Relaxed structures from a DFT study of an O vacancy near the interface of amorphous Al2O3 on amorphous InGaZn4O7

They can include metastable forms and reference structures, such as a clean host or a free molecule. Learned potentials proposed many of the starting structures, and made any amorphous part.

A periodic cell (Al52Ga11In11O155Zn44), relaxed in r2SCAN:
273
Lattice="11 0 0 0 11 0 0 0 25.5228" pbc="T T T"
Zn 3.565 4.404 0.046
Al 3.615 1.356 0.055
Zn 0.553 1.343 0.214
O 5.523 3.916 0.179
O 8.547 7.749 0.174
Al 10.674 4.586 0.354
Zn 2.24 6.965 0.376
Zn 10.505 7.901 0.443
Zn 5.077 8.631 0.385
Ga 6.638 0.5 0.517
O 6.992 9.729 0.593
In 7.546 5.811 0.668
O 3.194 8.838 0.794
Zn 8.616 2.307 1.428
O 6.002 7.196 1.436
O 2.984 5.6 1.45
O 3.955 1.874 1.711
O 10.422 1.56 1.845
O 6.873 1.367 2.125
O 7.758 3.982 2.078
O 10.843 4.475 2.146
O 0.862 7.601 2.096
In 7.743 8.45 2.131
In 5.697 3.195 2.286
Zn 4.457 6.512 2.393
Zn 1.346 5.7 2.592
O 8.692 6.601 2.571
Zn 2.35 8.894 2.64
Zn 10.722 10.898 2.814
O 9.536 9.368 2.973
O 1.674 10.683 3.042
Ga 3.052 0.952 3.061
Zn 0.335 2.785 3.178
O 4.873 4.874 3.34
Zn 10.482 7.684 3.538
O 3.791 7.904 3.627
In 8.951 4.822 3.65
O 6.952 9.573 3.673
Zn 6.331 0.605 3.845
O 2.166 2.44 3.805
O 4.415 10.972 3.808
O 5.48 2.492 4.403
Zn 5.247 8.964 4.446
O 1.939 5.46 4.461
Ga 8.653 10.013 4.625
O 10.216 3.376 4.726
In 3.421 3.85 4.683
O 10.288 0.17 4.809
Zn 5.749 5.758 4.848
O 0.941 8.388 4.84
O 9.957 6.311 5.052
Zn 2.61 7.288 5.083
Zn 1.037 10.344 5.24
O 7.57 5.01 5.285
O 7.667 0.432 5.371
O 6.376 7.39 5.581
Zn 4.351 0.597 5.666
In 0.379 4.834 5.792
O 8.939 8.645 5.83
Zn 9.463 1.582 5.927
Ga 8.149 6.859 5.94
O 2.491 0.306 6.137
O 4.658 4.659 6.1
In 6.47 3.237 6.183
O 5.018 9.759 6.215
In 10.785 7.986 6.603
O 1.861 3.607 6.695
O 3.284 7.692 6.836
Zn 6.64 10.783 6.92
Zn 1.58 1.673 7.047
O 5.429 1.458 7.058
O 8.245 2.489 7.142
Zn 5.421 8.148 7.259
Zn 2.958 9.62 7.27
O 0.851 9.554 7.402
O 0.557 6.205 7.455
O 10.759 1.502 7.604
O 8.726 6.871 7.768
Zn 4.682 5.106 7.98
O 6.254 4.023 8.21
Zn 2.346 6.811 8.235
O 6.793 9.556 8.4
O 5.601 6.734 8.542
Zn 4.254 1.203 8.599
Zn 9.761 2.888 8.555
Ga 2.003 3.828 8.57
Zn 0.131 10.857 8.619
Zn 7.053 2.348 8.771
Zn 7.304 5.606 8.849
O 3.904 10.282 8.853
O 2.589 2.124 8.966
Zn 10.211 5.761 8.972
O 3.12 5.161 9.137
In 8.379 8.483 9.229
O 0.394 4.068 9.391
O 8.79 4.453 9.36
O 9.6 10.138 9.672
O 5.769 1.377 9.907
O 2.177 7.764 9.851
Zn 5.672 10.187 10.031
O 8.626 2.017 10.082
O 1.255 0.009 10.273
O 10.271 7.186 10.333
Zn 5.528 7.204 10.41
O 7.503 7.046 10.459
In 2.874 9.576 10.574
Ga 8.565 0.327 10.752
Ga 8.437 3.658 11.116
Ga 0.947 7.273 11.095
In 2.244 1.7 11.172
Zn 3.422 5.156 11.207
O 4.739 8.762 11.203
O 7.229 10.213 11.217
Ga 5.435 2.463 11.342
O 6.616 3.885 11.325
Zn 0.396 4.365 11.366
Zn 10.917 10.159 11.385
O 3.76 3.241 11.47
O 3.723 0.232 11.589
O 9.606 4.909 11.857
Zn 8.844 6.893 11.854
O 1.653 5.775 12.014
O 4.916 6.106 11.977
O 0.555 2.578 12.063
O 0.988 8.792 12.117
O 9.633 0.242 12.263
Zn 6.399 5.202 12.79
O 8.398 2.569 12.878
Zn 4.754 7.828 12.986
Zn 7.639 9.704 13.009
O 5.588 1.618 13.105
Ga 10.099 1.88 13.108
Al 4.113 0.489 13.27
O 8.988 8.334 13.289
O 2.902 1.651 13.623
O 7.937 6.029 13.643
Zn 10.852 8.546 13.749
Zn 9.683 5.221 13.804
O 2.998 7.544 13.845
Zn 4.184 3.206 13.928
Ga 7.06 2.353 14.136
Al 1.996 6.083 14.052
O 6.312 8.38 14.095
Zn 1.412 2.719 14.172
O 2.632 4.417 14.203
O 0.221 6.612 14.255
O 4.176 10.044 14.318
O 0.109 1.184 14.412
O 10.496 3.665 14.43
O 6.117 3.99 14.374
O 7.127 10.75 14.596
Al 7.785 7.427 14.773
O 1.171 9.587 14.827
Al 2.817 8.937 14.906
Al 5.75 9.778 15.261
Al 0.299 10.95 15.56
O 7.782 1.902 15.788
O 4.172 2.891 15.907
Al 6.084 4.981 15.928
O 9.207 7.679 15.935
Al 8.074 0.178 16.012
O 4.398 5.51 16.001
O 1.893 6.058 16.018
O 9.639 10.363 15.969
Al 2.974 4.294 16.11
O 6.847 6.567 16.083
Al 0.187 6.728 16.09
Al 10.717 3.728 16.152
O 1.432 3.201 16.262
O 3.23 8.46 16.541
O 5.258 0.135 16.584
O 10.202 5.373 16.667
O 6.506 9.011 16.696
O 7.451 4.254 16.919
Al 9.761 8.934 17.02
O 0.871 0.494 17.052
Al 4.725 1.754 17.079
O 0.387 8.214 17.12
O 9.798 2.831 17.287
Al 3.48 6.395 17.349
Al 7.907 2.572 17.518
Al 1.568 1.957 17.559
Al 8.63 5.415 17.563
Al 6.43 7.497 17.709
O 7.703 0.116 17.769
Al 1.999 8.658 17.815
O 3.063 4.646 17.905
O 3.227 1.516 18.008
Al 6.072 10.284 17.998
O 6.062 2.452 18.096
O 5.038 6.539 18.336
O 7.771 6.629 18.525
O 2.466 7.184 18.607
O 9.451 9.463 18.686
O 1.041 2.93 18.934
O 2.245 10.022 18.865
O 5.903 8.827 19.035
Al 10.146 3.084 19.14
O 9.168 4.615 19.122
O 8.691 1.964 19.163
Al 8.908 0.189 19.257
Al 3.339 0.335 19.299
O 5.109 0.184 19.356
Al 2.477 4.158 19.471
Al 5.701 3.117 19.684
O 6.433 4.709 20.023
Al 5.177 5.96 20.007
O 3.914 3.107 20.116
O 1.129 5.295 20.06
Al 8.139 5.654 20.149
Al 9.99 8.531 20.075
O 0.718 8.406 20.16
O 10.667 0.276 20.265
Al 2.031 6.96 20.317
Al 1.178 10.14 20.432
O 9.282 7.034 20.461
O 3.569 5.596 20.614
Al 5.024 8.658 20.563
O 7.747 10.798 20.577
O 2.433 0.422 20.816
Al 6.111 0.369 20.905
O 10.51 3.046 20.972
O 3.296 8.35 20.98
O 5.912 2.104 21.127
O 5.849 7.166 21.154
Al 0.558 4.382 21.43
Al 10.74 1.44 21.685
O 9.531 9.206 21.668
O 5.29 9.988 21.669
Al 4.269 2.64 21.847
O 8.36 5.56 22.026
O 2.171 3.78 22.051
O 1.825 6.641 22.137
Al 9.017 7.306 22.195
Al 8.401 10.488 22.244
O 0.942 10.076 22.378
O 9.231 1.13 22.541
Al 3.281 5.345 22.495
Al 2.343 0.327 22.601
Al 2.96 8.076 22.749
O 3.966 1.154 22.771
O 4.706 4.092 22.818
O 6.821 0.346 22.986
O 1.065 1.626 22.951
O 10.777 4.831 22.974
O 7.617 7.959 22.995
O 4.207 6.84 23.146
Al 5.966 7.225 23.063
Al 8.947 4.593 23.342
O 10.424 7.497 23.287
O 7.545 3.389 23.403
Al 10.604 9.316 23.386
Al 5.057 10.567 23.396
O 3.25 9.854 23.502
Al 7.894 1.672 23.558
Al 0.814 6.363 23.663
Al 1.646 3.275 23.781
O 8.946 9.953 23.916
Al 6.033 4.231 24.001
O 2.281 5.102 24.096
O 5.746 8.873 24.103
O 6.53 5.895 24.201
O 1.933 7.868 24.232
Al 7.684 8.886 24.564
O 3.025 2.744 24.765
Al 2.111 9.571 25.024
O 5.042 0.419 25.093
O 0.396 3.169 25.117
O 9.065 4.736 25.131
O 0.287 9.538 25.101
O 8.008 1.481 25.285
O 0.338 6.15 25.436
O 2.17 0.326 25.516

A periodic cell (Al104Ga22In22O309Zn88, charge +2), relaxed in HSE06:
545
Lattice="11 11 0 -11 11 0 0 0 25.5228" pbc="T T T"
Zn 3.584 4.419 0.009
Al -7.378 12.36 0.028
Al 3.635 12.379 0.033
Zn 0.563 12.394 0.142
O -5.45 14.963 0.149
Zn 3.616 15.437 0.056
O -2.442 18.758 0.147
Zn 0.572 1.359 0.182
O -2.45 7.759 0.161
O 5.571 14.946 0.173
Al -0.306 4.585 0.337
Zn 2.244 17.984 0.34
Zn 2.211 6.985 0.402
Zn -0.497 7.902 0.415
Zn -5.904 8.635 0.368
Zn 5.087 8.646 0.364
Al -0.319 15.644 0.35
Zn -0.486 18.931 0.416
Ga -4.361 11.503 0.497
Ga 6.667 11.5 0.508
O -4.004 9.735 0.575
O 7.011 9.73 0.563
In -3.45 16.828 0.644
In -3.432 5.819 0.664
O -7.798 8.845 0.753
O 3.203 8.856 0.788
O 3.002 5.609 1.421
O -4.983 7.204 1.416
O 6.007 7.21 1.404
Zn -2.383 13.307 1.393
Zn 8.64 13.298 1.406
O 3.001 16.641 1.431
O -7.03 12.87 1.685
O 3.99 12.88 1.691
O -0.548 1.561 1.821
O -0.564 12.574 1.795
O -3.218 14.99 2.047
O -3.203 3.974 2.064
O -0.116 4.473 2.116
O 0.891 7.59 2.105
In -3.245 8.448 2.104
In 7.748 8.45 2.099
O -4.128 12.37 2.098
O 6.901 12.356 2.111
O -0.144 15.516 2.133
O 0.869 18.618 2.092
In -5.264 14.212 2.249
In 5.755 14.194 2.258
Zn -6.529 6.535 2.382
Zn 4.466 6.523 2.371
O -2.333 6.583 2.542
O -2.344 17.596 2.544
Zn 1.38 5.682 2.585
Zn -8.632 8.907 2.594
Zn 2.388 8.89 2.63
Zn 1.37 16.722 2.576
Zn -0.31 10.904 2.727
Zn 10.706 10.9 2.783
O -1.446 9.347 2.941
O -1.469 20.363 2.943
O -9.316 10.694 3.042
O 1.68 10.694 3.005
Ga -7.926 11.966 3.045
Ga 3.071 11.972 3.023
Zn 0.333 13.804 3.139
Zn 0.346 2.796 3.167
O -6.116 15.88 3.3
O 4.894 15.872 3.285
Zn -0.487 7.693 3.538
Zn -0.52 18.689 3.523
In -2.04 4.829 3.637
O -7.201 7.927 3.616
O 3.801 7.896 3.64
O -4.021 9.588 3.626
O 6.954 9.57 3.633
In -2.046 15.828 3.628
O 2.192 2.442 3.802
O 4.398 11.011 3.83
Zn 6.316 11.622 3.849
O 2.183 13.447 3.778
O -6.59 11.015 3.855
Zn -4.683 11.661 3.859
O -5.443 13.553 4.348
Zn -5.693 8.949 4.415
O 5.553 13.53 4.352
O 1.967 16.448 4.449
O 1.967 5.452 4.461
Zn 5.304 8.91 4.452
In 3.463 3.851 4.615
Ga -2.346 10.006 4.587
Ga 8.635 9.988 4.6
In 3.461 14.856 4.592
O -0.768 3.418 4.691
O -0.777 14.386 4.688
Zn -5.209 5.698 4.81
O -0.717 11.166 4.752
O 10.262 11.155 4.781
Zn -5.237 16.707 4.839
O 0.966 8.405 4.874
O 0.921 19.392 4.852
O -1.023 6.333 5.028
Zn 1.069 10.37 5.018
O -1.022 17.293 5.012
Zn 2.635 7.278 5.109
Zn -9.967 10.34 5.128
Zn 2.595 18.309 5.052
O -3.395 5.01 5.284
O -3.413 16.007 5.273
O -3.317 11.42 5.351
O 7.651 11.384 5.385
O -4.633 7.356 5.522
O 6.346 7.358 5.575
Zn 4.266 11.488 5.706
In 0.402 15.802 5.747
In 0.389 4.848 5.759
O -2.057 8.645 5.805
Zn -6.756 11.414 5.752
O -2.079 19.603 5.782
Ga -2.857 6.868 5.912
Zn -1.582 12.519 5.935
Ga -2.875 17.835 5.902
Zn 9.41 12.51 5.952
O -6.363 15.63 6.082
O 4.644 15.634 6.055
O -5.872 9.708 6.203
O 5.025 9.711 6.201
O -8.62 11.205 6.227
O 2.392 11.21 6.156
In -4.558 14.201 6.184
In 6.451 14.209 6.164
In -0.22 7.991 6.587
In -0.249 18.915 6.569
O 1.779 3.587 6.715
O 1.797 14.531 6.72
O 3.193 18.714 6.839
O 3.241 7.645 6.905
Zn -4.346 10.786 6.914
Zn 6.588 10.767 6.929
Zn 1.505 1.662 7.048
O -5.636 12.434 7.008
O 5.358 12.446 7.02
Zn 1.489 12.624 7
Zn -5.77 8.041 7.135
O -2.794 13.45 7.147
O 8.2 13.469 7.131
Zn 5.335 8.11 7.26
Zn 2.825 9.564 7.305
O 0.546 17.138 7.414
O 0.521 6.185 7.459
Zn -8.304 9.564 7.471
O -0.307 1.452 7.619
O -0.288 12.385 7.645
O 0.703 20.406 7.56
O 0.839 9.348 7.666
O -2.279 17.848 7.722
O -2.311 6.894 7.751
Zn 4.654 16.072 7.946
Zn 4.654 5.117 7.963
O -4.784 14.997 8.194
O 6.245 15.029 8.168
Zn 2.296 17.745 8.235
Zn 2.238 6.881 8.353
O -5.467 6.745 8.491
O 5.609 6.716 8.547
O 6.768 9.603 8.464
O -4.104 9.801 8.533
Zn -1.297 2.86 8.555
Ga 1.962 3.862 8.55
Zn -6.768 12.161 8.568
Zn 4.213 12.168 8.589
Zn -1.267 13.815 8.563
Ga 1.966 14.731 8.583
Zn 0.145 10.786 8.713
Zn -0.026 21.8 8.653
Zn -3.719 5.617 8.783
O 3.886 10.245 8.8
Zn -3.983 13.334 8.787
Zn 7.005 13.35 8.765
Zn -3.696 16.563 8.823
Zn -0.792 5.717 8.946
O -7.186 10.283 8.902
O -8.416 13.159 8.946
O 2.553 13.056 9.049
Zn -0.766 16.683 8.953
O 3.086 5.175 9.143
In 8.346 8.45 9.11
O 3.097 16.069 9.106
In -2.651 8.518 9.173
O 0.385 4.015 9.449
O -2.244 4.452 9.385
O 0.375 14.99 9.419
O -2.219 15.409 9.352
O 9.469 10.074 9.746
O -1.375 10.075 9.778
O -5.307 12.376 9.924
O 5.726 12.37 9.882
O 2.367 18.677 9.877
O 2.153 7.751 10.052
Zn -5.295 10.233 10.107
Zn 5.752 10.225 10.126
O -2.408 12.975 10.094
O 8.577 12.977 10.058
O -9.863 10.94 10.243
Zn -5.56 7.285 10.34
O -0.573 18.095 10.27
O -3.566 7.083 10.351
O -0.727 7.053 10.393
Zn 5.58 7.195 10.419
O 1.284 10.924 10.413
O -3.445 18.046 10.407
In 2.964 9.583 10.524
In -8.195 9.596 10.652
Ga -2.443 11.29 10.754
Ga 8.559 11.333 10.871
In -8.918 12.678 10.967
Ga -2.606 3.543 11.118
Ga -2.556 14.629 11.116
Zn 3.435 16.104 11.149
Ga 1.067 18.216 11.06
Zn 3.403 5.18 11.203
O 4.784 8.755 11.204
O -6.28 8.854 11.223
Ga 0.884 7.279 11.263
O -3.744 10.201 11.346
In 2.256 12.648 11.26
Ga -5.591 13.487 11.34
O 6.583 14.806 11.332
O -4.376 14.884 11.313
Zn 0.414 4.358 11.409
Ga 5.417 13.365 11.373
Zn 0.395 15.293 11.389
Zn -0.219 20.938 11.415
Zn -0.084 10.141 11.501
O 7.13 10.451 11.486
Zn -2.232 6.54 11.581
O 3.806 11.217 11.601
O 3.773 14.206 11.564
O -7.269 14.251 11.604
Zn -2.024 17.922 11.734
O -7.571 11.323 11.759
O -1.417 4.742 11.903
O -6.119 6.144 11.908
O -1.385 15.877 11.857
O 4.916 6.113 11.983
O 1.678 16.712 12.039
O 1.642 5.766 12.111
O 0.546 13.509 12.122
O 1.152 19.757 12.054
O 0.713 2.619 12.197
O 9.81 11.384 12.198
O 0.626 8.67 12.384
O -1.436 11.206 12.356
Zn -4.704 5.152 12.729
Zn -4.528 16.26 12.747
O -1.671 19.599 12.736
Zn -6.358 7.853 12.93
O 8.37 13.48 12.879
O -2.589 13.562 12.878
Zn 4.687 7.828 12.996
O -5.377 12.566 13.015
Zn 7.706 9.608 13.117
Zn -3.014 9.948 13.098
Ga -0.86 1.935 13.178
O 5.56 12.632 13.192
Ga -0.901 12.87 13.211
Al 4.137 11.425 13.307
Al -6.928 11.604 13.337
O -3.128 6.16 13.395
O -2.98 17.176 13.536
O 2.862 12.546 13.598
Zn -6.817 14.417 13.747
Zn -0.035 19.497 13.724
Zn -1.395 5.211 13.833
Zn -1.297 16.219 13.795
O 2.934 7.577 13.878
Zn 4.14 14.142 13.867
O 2.955 18.536 13.862
Al 2.022 17.034 13.996
Al 1.955 6.106 14.094
O -2.193 8.502 14.067
Zn -0.266 8.48 14.097
Ga -3.981 13.357 14.07
Zn 1.524 2.64 14.158
O 6.271 8.292 14.167
O -7.789 12.784 14.193
Ga 7.066 13.382 14.16
O 2.651 15.382 14.219
O 2.602 4.454 14.323
O 0.135 6.49 14.337
O -5.031 8.332 14.324
O -6.918 10.126 14.338
Zn 1.423 13.602 14.266
O -4.918 15 14.263
O 0.262 17.573 14.31
O -0.627 3.588 14.413
O 4.159 9.999 14.365
O -0.542 14.61 14.439
O 6.224 15.05 14.388
O 0.171 1.206 14.474
O 0.092 12.084 14.5
Al -3.518 7.459 14.573
O -3.968 10.765 14.591
O 7.103 10.578 14.729
Al -8.202 8.943 14.907
Al -3.409 18.267 14.856
O 1.154 20.578 14.857
Al 2.798 8.904 15.031
O 1.137 9.486 15.146
Al -5.358 9.87 15.186
Al 5.688 9.665 15.386
Al -10.693 10.95 15.605
Al 0.226 10.898 15.749
O -3.296 12.93 15.745
O 7.738 12.851 15.812
O 4.199 13.865 15.843
O -2.04 18.802 15.835
Al -4.822 4.991 15.946
O 4.324 5.559 15.984
O -1.478 10.392 16.026
O 9.651 10.392 16.019
Al -3.018 11.226 15.994
Al -5.122 15.643 16.002
O 4.5 16.508 16.012
O 2 16.999 16.045
O -4.256 17.272 16.003
Al -0.279 3.568 16.109
O 1.897 6.275 16.087
O -3.956 6.583 16.063
Al 8.051 11.134 16.066
Al 3.036 15.287 16.099
Al 0.341 17.61 16.131
Al 3.052 4.244 16.159
Al 0.187 6.586 16.169
O -6.402 14.133 16.172
Al -0.302 14.682 16.153
O 1.485 3.176 16.275
O 1.432 14.209 16.271
O -7.767 8.469 16.532
O -0.797 5.207 16.607
O 3.554 8.472 16.558
O 5.2 11.096 16.638
O -0.817 16.366 16.618
O -5.61 10.986 16.668
O -0.837 7.787 16.784
O -3.479 4.253 16.924
O 6.387 8.873 16.898
O -3.713 9.016 16.911
O -3.606 15.133 17.019
Al -1.293 19.886 16.968
Al -1.878 9.067 17.145
O -10.09 11.478 17.088
Al 4.744 12.772 17.061
O 0.341 19.128 17.083
O 0.747 11.578 17.198
Al -6.147 12.715 17.159
O -1.179 2.729 17.302
Al 3.406 6.429 17.3
O -1.236 13.867 17.33
Al 3.56 17.371 17.354
Al 6.444 7.197 17.482
Al 7.907 13.564 17.523
Al 1.614 1.934 17.582
Al -2.27 5.349 17.605
Al 1.574 12.988 17.592
Al -3.082 13.445 17.607
Al -2.357 16.25 17.581
Al -4.422 7.494 17.77
O 7.631 11.022 17.806
O -3.226 11.363 17.8
Al 1.985 19.624 17.795
O 2.994 4.713 17.907
O 3.161 15.62 17.908
O -7.703 12.461 17.953
O 3.247 12.599 17.988
Al -4.726 10.35 18.141
Al 5.95 10.31 18.072
O 6.073 13.51 18.062
Al 3.248 8.891 18.237
O -5.867 6.549 18.312
O 5.048 6.527 18.309
O -4.879 13.356 18.25
O -3.212 17.565 18.432
O -3.146 6.569 18.545
O 2.556 7.341 18.632
O 2.5 18.157 18.579
O -1.536 20.448 18.649
O -1.606 9.585 18.801
O -8.733 9.986 18.842
O 1.087 2.919 18.945
O -5.075 8.822 18.96
O 4.911 9.069 18.96
O 2.448 10.227 18.966
O 1.075 13.982 18.951
Al -0.827 3.013 19.141
O -1.765 4.57 19.151
Al 8.88 11.148 19.242
O 8.665 12.926 19.157
Al -0.8 14.115 19.199
O -1.763 15.646 19.173
Al -7.621 11.282 19.269
O -2.237 13.032 19.29
O -5.85 11.157 19.4
Al -1.977 11.287 19.389
O 5.221 11.443 19.43
Al 2.492 4.201 19.491
Al 3.426 11.664 19.472
Al 2.535 15.167 19.475
Al 5.731 14.067 19.707
Al -5.268 14.173 19.744
O -4.533 4.679 20.013
O 1.131 5.338 20.042
Al -5.763 5.943 19.99
Al 5.172 6.04 20.001
Al -0.993 19.55 20.049
Al -0.983 8.579 20.082
O 3.909 13.977 20.13
O -7.062 14.165 20.1
O -4.56 15.789 20.06
O 1.183 16.3 20.063
Al -2.841 16.67 20.141
O 0.733 19.396 20.115
Al -2.793 5.634 20.169
O 0.732 8.489 20.159
O 10.672 11.271 20.233
Al 1.964 7.031 20.311
O -0.285 11.324 20.313
Al 2.059 17.963 20.294
Al -9.812 10.142 20.396
Al 1.256 10.202 20.428
O -1.81 18.113 20.42
O -1.673 7.059 20.459
Al -5.948 8.666 20.53
O 3.574 5.658 20.608
O 7.732 10.735 20.575
O -3.257 10.846 20.587
O 3.633 16.535 20.582
Al 4.813 8.757 20.679
O -8.548 11.416 20.764
O -7.671 8.335 20.936
O 2.402 11.569 20.917
O -0.46 3.029 20.959
Al -4.88 11.418 20.994
Al 6.166 11.448 21.012
O -0.412 14.059 21.018
O -5.115 7.179 21.109
O 5.797 7.329 21.084
O 3.138 8.443 21.067
O -5.095 13.157 21.172
O 5.951 13.184 21.236
Al 0.561 4.396 21.405
Al 0.632 15.393 21.446
Al -0.236 1.422 21.667
O -1.458 9.231 21.68
O -5.686 9.971 21.665
O 5.221 10.091 21.682
Al -0.213 12.457 21.747
O -1.42 20.222 21.652
Al -6.759 13.682 21.845
Al 4.264 13.668 21.913
O 2.188 3.793 22.009
O -2.609 5.581 22.019
O -2.586 16.589 22.011
O 1.8 6.643 22.137
O 2.237 14.78 22.073
O 1.872 17.639 22.105
Al -1.96 7.338 22.186
Al 8.428 10.472 22.236
Al -1.976 18.338 22.172
O -10.035 10.09 22.332
Al -2.588 10.507 22.252
O 0.933 10.144 22.422
Al 3.274 5.38 22.473
O 9.246 12.121 22.51
O -1.76 12.151 22.545
Al 3.321 16.361 22.494
Al -8.637 11.335 22.554
Al -8.007 8.086 22.712
Al 2.326 11.374 22.69
O -7.028 12.164 22.727
Al 2.902 8.089 22.8
O -6.298 15.132 22.808
O 4.73 15.125 22.845
O 1.092 1.632 22.915
O 7.617 8.006 22.949
O -4.185 11.378 22.95
O 3.965 12.19 22.856
O -0.216 4.836 22.951
Al -5.002 7.24 23.039
Al 5.959 7.288 23.046
O -3.367 7.983 22.974
O 6.842 11.359 22.95
O -0.17 15.851 22.972
O -6.756 6.86 23.105
O 4.201 6.887 23.107
O 1.057 12.677 23.055
O -0.553 18.504 23.239
Al -2.035 4.617 23.344
O -0.571 7.518 23.295
Al -2.011 15.622 23.33
Al -0.366 20.319 23.349
Al -0.394 9.342 23.396
Al -5.942 10.555 23.389
Al 5.032 10.594 23.425
O -3.43 14.434 23.385
O 7.584 14.404 23.401
O -7.735 9.863 23.461
O 3.24 9.867 23.536
Al -3.112 12.71 23.532
Al 7.921 12.683 23.534
Al 0.842 17.386 23.638
Al 0.805 6.358 23.659
Al 1.662 3.287 23.752
Al 1.666 14.342 23.816
O -2.057 9.975 23.92
O 8.972 9.952 23.897
Al -4.95 15.278 23.968
Al 6.077 15.253 23.997
O 2.285 5.107 24.067
O -5.238 8.882 24.086
O 5.751 8.903 24.078
O 2.315 16.148 24.091
O -4.433 5.915 24.181
O -4.47 16.945 24.158
O 1.955 18.887 24.18
O 1.908 7.876 24.255
Al 7.703 8.897 24.544
Al -3.311 8.893 24.554
O -7.963 13.75 24.738
O 3.033 13.792 24.8
Al -8.872 9.583 24.981
Al 2.104 9.594 25.041
O 0.406 3.178 25.077
O -1.917 4.753 25.126
O 0.285 9.556 25.119
O -5.954 11.421 25.065
O 5.064 11.426 25.103
O 0.416 14.241 25.134
O -1.92 15.784 25.111
O 0.31 20.545 25.058
O -3.017 12.5 25.251
O 8.021 12.478 25.256
O 0.341 6.153 25.425
O 0.355 17.195 25.41
O -8.817 11.33 25.489
O 2.183 11.357 25.492
